Relaxed structures from a DFT study of one Ga atom on free-standing pristine monolayer 1T-SnS2

They can include metastable forms and reference structures, such as a clean host or a free molecule. Learned potentials proposed many of the starting structures, and made any amorphous part.

A slab (GaS32Sn16, net moment 1 μB), relaxed in r2SCAN+rVV10:
49
Lattice="14.6204 0 0 -7.3102 12.6617 0 0 0 17" pbc="T T F"
S 0.921 2.674 6.112
S 11.868 2.675 6.113
S 6.394 12.1 6.125
S 4.601 2.657 6.152
S 8.188 2.656 6.152
S -0.917 5.773 6.195
S 2.75 5.817 6.163
S 6.394 5.789 6.156
S 10.039 5.817 6.163
S -2.759 8.979 6.194
S 0.926 8.98 6.194
S 4.548 8.964 6.16
S 8.241 8.964 6.16
S -4.582 12.112 6.187
S -0.916 12.133 6.188
S 2.749 12.112 6.187
Sn -0.915 1.593 7.446
Sn 2.775 1.609 7.604
Sn 6.394 1.584 7.64
Sn 10.014 1.609 7.604
Sn 0.945 4.766 7.621
Sn 4.578 4.758 7.628
Sn 8.211 4.758 7.628
Sn 11.845 4.766 7.621
Sn -4.571 7.915 7.649
Sn 2.739 7.915 7.649
Sn 6.395 7.903 7.631
Sn 4.566 11.043 7.612
Sn 8.223 11.044 7.613
Sn -0.916 7.917 7.668
Sn -2.739 11.08 7.661
Sn 0.907 11.079 7.66
S 4.579 0.532 9.109
S 8.21 0.531 9.109
S 0.849 0.55 9.063
S 11.94 0.55 9.063
S -0.916 3.632 9.072
S 2.741 3.721 9.095
S 6.394 3.697 9.099
S 10.05 3.72 9.095
S -2.767 6.837 9.12
S 0.935 6.838 9.12
S 4.555 6.852 9.105
S 8.235 6.852 9.106
S -4.586 10.032 9.113
S -0.915 10.046 9.135
S 2.754 10.032 9.113
S 6.395 10.058 9.095
Ga 13.701 1.483 10.888

A slab (GaS32Sn16, net moment 1 μB), relaxed in r2SCAN+rVV10:
49
Lattice="14.6204 0 0 -7.3102 12.6617 0 0 0 17" pbc="T T F"
S 4.58 2.648 6.128
S 8.189 2.645 6.128
S 6.382 5.771 6.129
S 0.888 2.638 6.159
S 11.88 2.639 6.16
S -0.926 5.773 6.167
S 2.728 5.799 6.158
S 10.044 5.798 6.155
S -2.772 8.974 6.164
S 0.923 8.976 6.168
S 4.544 8.973 6.162
S 8.222 8.972 6.155
S -4.584 12.115 6.155
S -0.923 12.125 6.156
S 2.73 12.113 6.162
S 6.383 12.129 6.165
Sn 2.772 1.603 7.594
Sn 6.383 1.576 7.608
Sn 9.996 1.602 7.596
Sn 13.694 1.598 7.594
Sn 0.903 4.75 7.632
Sn 4.554 4.744 7.611
Sn 8.212 4.744 7.608
Sn 11.864 4.75 7.631
Sn -0.926 7.908 7.632
Sn 2.723 7.903 7.634
Sn 6.383 7.859 7.595
Sn 10.044 7.902 7.627
Sn -2.747 11.072 7.628
Sn 0.894 11.072 7.633
Sn 4.538 11.064 7.598
Sn 8.229 11.064 7.586
S 0.856 0.492 9.109
S 4.575 0.52 9.084
S 8.189 0.52 9.087
S 11.912 0.496 9.114
S -0.929 3.675 9.092
S 2.737 3.706 9.087
S 6.381 3.688 9.069
S 10.03 3.708 9.086
S -2.773 6.842 9.101
S 0.917 6.843 9.104
S 4.544 6.836 9.088
S 8.224 6.836 9.084
S -4.597 10.026 9.085
S -0.928 10.04 9.102
S 2.737 10.026 9.095
S 6.387 10.073 9.11
Ga 6.39 12.128 10.872

A slab (GaS32Sn16, net moment 1 μB), relaxed in r2SCAN+rVV10:
49
Lattice="14.6204 0 0 -7.3102 12.6617 0 0 0 17" pbc="T T F"
Sn 4.425 10.998 6.203
S 4.623 8.734 7.392
S 2.564 12.302 7.392
S 0.944 8.988 7.52
S 4.554 2.632 7.622
S 8.227 2.692 7.638
S 2.721 5.739 7.584
S 6.443 5.782 7.638
S -0.982 12.152 7.583
S 0.84 2.589 7.715
S 11.947 2.648 7.721
S -0.909 5.781 7.652
S 10.075 5.819 7.674
S -2.761 8.987 7.652
S 8.265 9.027 7.721
S -4.651 12.098 7.715
S 6.11 11.971 8.024
Sn 2.78 7.93 8.939
Sn 0.945 11.108 8.938
Sn 2.734 1.581 9.139
Sn 6.394 1.598 9.067
Sn 10.054 1.616 9.115
Sn 4.578 4.742 9.067
Sn 0.933 4.769 9.112
Sn 8.229 4.753 9.128
Sn -0.884 7.933 9.074
Sn 6.425 7.902 9.116
Sn -2.716 11.089 9.112
Sn -2.734 4.786 9.157
Sn -4.534 7.904 9.157
Sn -0.937 1.664 9.299
Sn -6.34 11.022 9.299
Ga 4.839 11.237 9.904
S 2.892 10.114 10.333
S 8.215 0.485 10.491
S 1 6.932 10.503
S 4.526 6.875 10.491
S -0.809 10.065 10.502
S 4.599 0.525 10.572
S 2.752 3.724 10.572
S 6.384 3.688 10.562
S 10.053 3.722 10.602
S 8.248 6.848 10.602
S -2.703 6.883 10.604
S 0.879 0.51 10.668
S -0.881 3.794 10.659
S -4.467 10.005 10.659
S 11.848 0.646 10.797
S 6.481 9.941 10.797

A slab (GaS32Sn16, net moment 1 μB), relaxed in r2SCAN+rVV10:
49
Lattice="14.6204 0 0 -7.3102 12.6617 0 0 0 17" pbc="T T F"
S 1.02 2.719 6.786
S 11.769 2.719 6.789
S 6.395 12.002 6.824
S 4.582 2.632 6.943
S 8.207 2.631 6.943
S 2.73 5.811 6.942
S 6.393 5.79 6.9
S 10.061 5.81 6.943
S -0.918 5.764 6.998
S -2.74 8.985 6.981
S 0.908 8.986 6.982
S 4.54 8.994 6.951
S 8.248 8.994 6.951
S -4.591 12.116 7.007
S -0.915 12.115 6.982
S 2.755 12.117 7.008
Ga -0.915 1.597 7.145
Sn 2.77 1.582 8.438
Sn 6.394 1.584 8.418
Sn 10.018 1.582 8.439
Sn 0.926 4.77 8.429
Sn 4.58 4.757 8.379
Sn 8.209 4.757 8.379
Sn 11.863 4.769 8.43
Sn 2.74 7.914 8.419
Sn 6.394 7.904 8.381
Sn 10.049 7.914 8.419
Sn -0.916 7.927 8.47
Sn -6.38 11.061 8.454
Sn -2.729 11.072 8.471
Sn 0.897 11.071 8.471
Sn 4.548 11.061 8.455
Sn 13.704 1.572 9.654
S 4.6 0.536 9.91
S 8.189 0.534 9.91
S 2.73 3.716 9.867
S 6.394 3.712 9.862
S 10.062 3.716 9.867
S 4.569 6.844 9.863
S 8.22 6.845 9.863
S -2.778 6.852 9.905
S 0.946 6.853 9.904
S -4.57 10.003 9.913
S -0.915 10.04 9.949
S 2.736 10.003 9.913
S 6.397 10.056 9.88
S 1.134 0.382 10.211
S 11.656 0.383 10.214
S -0.916 3.961 10.18

A slab (GaS32Sn16, net moment 1 μB), relaxed in r2SCAN+rVV10:
49
Lattice="14.6204 0 0 -7.3102 12.6617 0 0 0 17" pbc="T T F"
Sn -6.259 11 6.2
S 8.167 8.737 7.39
S -4.397 12.299 7.39
S -2.773 8.987 7.52
S 8.234 2.632 7.619
S 4.56 2.692 7.636
S 10.068 5.74 7.581
S 6.345 5.784 7.636
S -0.851 12.151 7.581
S 0.84 2.646 7.721
S 11.95 2.588 7.714
S -0.922 5.781 7.652
S 2.713 5.819 7.674
S 0.929 8.987 7.653
S 4.525 9.028 7.721
S 2.82 12.098 7.714
S 6.682 11.969 8.028
Sn 10.01 7.93 8.937
Sn -2.776 11.107 8.938
Sn 2.734 1.614 9.115
Sn 6.394 1.598 9.063
Sn 10.054 1.581 9.136
Sn 8.21 4.743 9.063
Sn 4.56 4.753 9.125
Sn 11.856 4.769 9.111
Sn -0.946 7.932 9.076
Sn 6.366 7.904 9.114
Sn 0.884 11.089 9.111
Sn 0.903 4.786 9.158
Sn 2.703 7.904 9.158
Sn -0.895 1.665 9.301
Sn 4.507 11.022 9.301
Ga 7.948 11.238 9.904
S -4.724 10.113 10.33
S 4.573 0.484 10.488
S -2.83 6.932 10.503
S 8.264 6.876 10.488
S -1.022 10.064 10.503
S 8.189 0.525 10.569
S 2.737 3.721 10.601
S 6.405 3.688 10.559
S 10.036 3.724 10.569
S 4.543 6.848 10.601
S 0.872 6.883 10.606
S 11.909 0.51 10.668
S -0.952 3.794 10.66
S 2.635 10.006 10.66
S 0.941 0.646 10.8
S 6.308 9.941 10.8
